Relaxed crystal structures

AlIrO4 (Cmmm), relaxed in r2SCAN:
{"group": "Cmmm", "cell": {"a": 6.226, "b": 6.291, "c": 3.018}, "sites": [["Al", "2a", 0, 0, 0], ["Ir", "2c", 0.5, 0, 0.5], ["O", "4h", 0.1907, 0, 0.5], ["O", "4i", 0, 0.3019, 0]]}
